Relaxed structures: Pm-3m ScF3(110) on Fd-3m Ge(110)

1 cell of ScF3(110) on 1 of Ge(110), with [001] along [1-10]; the film is strained by −0.8% and −0.8% in the plane and +0.8% along its normal. The learned potential PET-MAD placed the film on the substrate, for up to three pairs of terminations. DFT then relaxed up to 6 Å on each side of the interface, with the rest of the substrate held and the rest of the film rigid, and the same atoms of each slab alone.

The interface (21 F, 22 Ge, 2 H and 7 Sc atoms), relaxed in r2SCAN+rVV10:
52
Lattice="4.0008 0 0 0 5.658 0 0 0 56" pbc="T T F"
H 0.011 1.942 6.708
H 2.002 5.136 6.704
Ge 0.004 2.852 7.95
Ge 2.004 4.229 7.95
Ge 2.004 0.001 9.921
Ge 0.004 1.418 9.921
Ge 0.002 2.829 11.924
Ge 2.003 4.246 11.923
Ge 2 0 13.924
Ge 0 1.415 13.924
Ge 0 2.829 15.925
Ge 2 4.244 15.925
Ge 2 0 17.925
Ge 0 1.415 17.925
Ge 0 2.829 19.925
Ge 2 4.244 19.925
Ge 2 0 21.926
Ge 0 1.415 21.926
Ge 3.994 2.812 23.949
Ge 1.994 4.232 23.911
Ge 1.983 0.011 25.893
Ge 3.994 1.433 25.989
Ge 2.009 4.021 27.693
Ge 3.964 2.645 28.161
F 2.499 5.279 29.153
Sc 3.089 1.048 30.465
F 1.083 1.097 30.724
F 3.05 2.605 31.717
F 3.15 5.343 31.923
F 1.093 3.833 33.297
Sc 3.093 3.87 33.279
F 3.092 2.45 34.707
F 3.092 5.279 34.707
F 1.092 1.035 36.143
Sc 3.092 1.035 36.143
F 3.092 2.45 37.58
F 3.092 5.279 37.58
F 1.092 3.864 39.016
Sc 3.092 3.864 39.016
F 3.092 2.45 40.452
F 3.092 5.279 40.452
F 1.092 1.035 41.889
Sc 3.092 1.035 41.889
F 3.092 2.45 43.325
F 3.092 5.279 43.325
F 1.095 3.865 44.731
Sc 3.096 3.862 44.751
F 3.092 5.342 46.127
F 3.093 2.657 46.332
F 1.096 1.272 47.524
Sc 3.096 1.022 47.558
F 3.092 0.305 49.242

The strained slab of Pm-3m ScF3(110) alone (21 F and 7 Sc atoms), relaxed in r2SCAN+rVV10:
28
Lattice="4.0008 0 0 0 5.658 0 0 0 33.6" pbc="T T F"
F 3.064 0.292 6.576
Sc 3.065 1.012 8.251
F 1.065 1.26 8.318
F 3.065 2.638 9.498
F 3.064 5.321 9.685
F 1.065 3.852 11.1
Sc 3.065 3.851 11.071
F 3.064 2.438 12.499
F 3.064 5.267 12.499
F 1.064 1.024 13.935
Sc 3.064 1.024 13.935
F 3.064 2.438 15.371
F 3.064 5.267 15.371
F 1.064 3.853 16.808
Sc 3.064 3.853 16.808
F 3.064 2.438 18.244
F 3.064 5.267 18.244
F 1.064 1.024 19.68
Sc 3.064 1.024 19.68
F 3.064 2.438 21.117
F 3.064 5.267 21.117
F 1.067 3.853 22.523
Sc 3.068 3.851 22.543
F 3.064 5.33 23.919
F 3.065 2.646 24.124
Sc 3.068 1.01 25.35
F 1.068 1.261 25.316
F 3.063 0.293 27.033
